Relaxed structures: Au(001) on TiO2(110) (rutile structure)

The metal film is strained to fit the substrate, and the learned potential PET-MAD placed it. DFT then relaxed the substrate's upper half and the film's two nearest planes, with the rest of the film rigid.

The substrate's slab alone (48 O and 24 Ti atoms), relaxed in r2SCAN+rVV10:
72
Lattice="-6.4818 5.9037 0 -6.4818 -5.9037 0 0 0 28.2344" pbc="T T F"
O -9.721 -2.942 5.5
O -3.239 -2.942 5.5
O -9.721 0.01 5.5
O -3.239 0.01 5.5
O -7.681 -4.42 6.554
O -5.279 -4.42 6.556
Ti -9.721 -1.46 6.58
O -7.681 -1.468 6.554
O -5.279 -1.468 6.556
Ti -3.239 -1.46 6.58
Ti -9.721 1.491 6.58
O -7.681 1.484 6.554
O -5.279 1.484 6.556
Ti -3.239 1.491 6.58
O -7.681 4.436 6.554
O -5.279 4.436 6.556
Ti -6.48 -5.902 6.844
Ti -6.48 -2.95 6.844
Ti -6.48 0.002 6.844
Ti -6.48 2.954 6.844
O -9.721 -2.95 8.021
O -3.239 -2.95 8.021
O -9.721 0.001 8.021
O -3.239 0.001 8.021
O -6.481 -5.902 8.69
O -6.481 -2.95 8.69
O -6.481 0.002 8.69
O -6.481 2.953 8.69
Ti -6.482 -4.428 9.963
Ti -3.241 -2.952 9.963
O -10.991 -1.476 9.963
O -8.454 -1.476 9.963
Ti -6.482 -1.476 9.963
O -4.509 -1.476 9.963
O -1.972 -1.476 9.963
Ti -9.723 0 9.963
Ti -3.241 0 9.963
O -10.991 1.476 9.963
O -8.454 1.476 9.963
Ti -6.482 1.476 9.963
O -4.509 1.476 9.963
O -1.972 1.476 9.963
Ti -3.241 2.952 9.963
Ti -6.482 4.428 9.963
O -6.482 -5.902 11.236
O -6.482 -2.95 11.236
O -6.482 0.001 11.236
O -6.482 2.953 11.236
O -9.722 -0.005 11.905
O -3.24 -0.005 11.905
O -9.722 2.947 11.905
O -3.24 2.947 11.905
Ti -6.481 -5.9 13.083
Ti -6.481 -2.948 13.083
Ti -6.481 0.004 13.083
Ti -6.481 2.956 13.083
Ti -9.722 -1.457 13.347
Ti -3.24 -1.457 13.347
Ti -9.722 1.494 13.347
Ti -3.24 1.494 13.347
O -7.682 -4.425 13.371
O -5.279 -4.425 13.37
O -7.682 -1.473 13.371
O -5.279 -1.473 13.37
O -7.682 1.479 13.371
O -5.279 1.479 13.37
O -7.682 4.431 13.371
O -5.279 4.431 13.37
O -9.722 -2.945 14.428
O -3.24 -2.945 14.428
O -9.722 0.007 14.428
O -3.24 0.007 14.428

The strained film alone (36 Au atoms), relaxed in r2SCAN+rVV10:
36
Lattice="-6.4818 5.9037 0 -6.4818 -5.9037 0 0 0 28.2344" pbc="T T F"
Au -6.483 -4.544 16.512
Au -8.644 -2.576 16.512
Au -4.323 -2.576 16.512
Au -10.804 -0.608 16.512
Au -6.483 -0.608 16.512
Au -2.162 -0.608 16.512
Au -8.644 1.359 16.512
Au -4.323 1.359 16.512
Au -6.483 3.327 16.512
Au -6.481 -2.574 18.513
Au -8.642 -0.606 18.513
Au -4.321 -0.606 18.513
Au -10.802 1.362 18.513
Au -6.481 1.362 18.513
Au -2.16 1.362 18.513
Au -8.642 3.33 18.513
Au -4.321 3.33 18.513
Au -6.481 5.297 18.513
Au -6.476 -4.536 20.526
Au -8.636 -2.568 20.526
Au -4.315 -2.568 20.526
Au -10.797 -0.6 20.526
Au -6.476 -0.6 20.526
Au -2.154 -0.6 20.526
Au -8.636 1.368 20.526
Au -4.315 1.368 20.526
Au -6.476 3.336 20.526
Au -6.476 -2.568 22.576
Au -8.636 -0.6 22.576
Au -4.315 -0.6 22.576
Au -10.797 1.368 22.576
Au -6.476 1.368 22.576
Au -2.155 1.368 22.576
Au -8.636 3.336 22.576
Au -4.315 3.336 22.576
Au -6.476 5.304 22.576
